Relaxed structures: I4/mmm MoSi2(001) on P213 RuSi(100)

2 cells of MoSi2(001) on 1 of RuSi(100), with [1-10] along [010]; the film is strained by +4.0% and +4.0% in the plane and −0.6% along its normal. The learned potential PET-MAD placed the film on the substrate, for up to three pairs of terminations. DFT then relaxed up to 6 Å on each side of the interface, with the rest of the substrate held and the rest of the film rigid, and the same atoms of each slab alone.

The interface (6 Mo, 20 Ru and 32 Si atoms), relaxed in r2SCAN+rVV10:
58
Lattice="4.7012 0 0 0 4.7012 0 0 0 48" pbc="T T F"
Ru 0.489 2.013 7.264
Si 2.884 2.802 7.295
Si 0.423 4.338 7.991
Ru 2.851 0.481 8.146
Si 4.277 1.938 9.485
Ru 1.84 2.915 9.479
Si 1.954 0.434 10.359
Ru 4.151 4.15 10.498
Ru 0.548 1.787 11.717
Si 2.766 2.766 11.87
Si 0.413 4.288 12.69
Ru 2.915 0.565 12.842
Ru 1.786 2.915 14.063
Si 4.288 1.938 14.215
Si 1.938 0.413 15.04
Ru 4.136 4.136 15.192
Ru 0.565 1.786 16.413
Si 2.763 2.763 16.565
Si 0.413 4.288 17.391
Ru 2.915 0.565 17.543
Ru 1.786 2.915 18.764
Si 4.288 1.938 18.916
Si 1.938 0.413 19.741
Ru 4.136 4.136 19.893
Ru 0.565 1.786 21.115
Si 2.763 2.763 21.267
Si 0.413 4.288 22.092
Ru 2.915 0.565 22.244
Ru 1.786 2.915 23.465
Si 4.288 1.938 23.617
Si 1.938 0.415 24.442
Ru 4.142 4.139 24.582
Ru 0.556 1.796 25.811
Si 2.761 2.783 25.96
Si 0.408 4.289 26.798
Ru 2.897 0.567 26.885
Ru 1.78 2.866 28.175
Si 4.295 1.91 28.308
Si 1.851 0.5 29.061
Ru 4.054 4.21 29.294
Si 2.418 2.918 30.603
Si 0.266 0.788 30.923
Mo 2.574 0.669 31.9
Mo 0.231 3.045 31.996
Si 2.548 3.01 33.196
Si 0.256 0.72 33.286
Si 2.581 0.684 34.535
Si 0.224 3.043 34.54
Mo 0.227 0.685 35.814
Mo 2.578 3.036 35.814
Si 2.578 0.685 37.076
Si 0.227 3.036 37.076
Si 0.229 0.686 38.353
Si 2.58 3.036 38.353
Mo 2.577 0.684 39.625
Mo 0.226 3.034 39.625
Si 0.229 0.682 40.801
Si 2.579 3.033 40.801

The strained slab of I4/mmm MoSi2(001) alone (6 Mo and 12 Si atoms), relaxed in r2SCAN+rVV10:
18
Lattice="4.7012 0 0 0 4.7012 0 0 0 23.04" pbc="T T F"
Si 0.255 0.736 6.535
Si 2.605 3.086 6.535
Mo 2.605 0.736 7.692
Mo 0.254 3.086 7.693
Si 0.255 0.736 8.97
Si 2.605 3.087 8.97
Si 2.605 0.736 10.236
Si 0.254 3.087 10.236
Mo 0.254 0.737 11.524
Mo 2.604 3.087 11.524
Si 2.605 0.737 12.786
Si 0.254 3.087 12.786
Si 0.256 0.737 14.063
Si 2.607 3.087 14.063
Mo 2.604 0.735 15.334
Mo 0.253 3.086 15.334
Si 0.256 0.734 16.511
Si 2.606 3.084 16.511
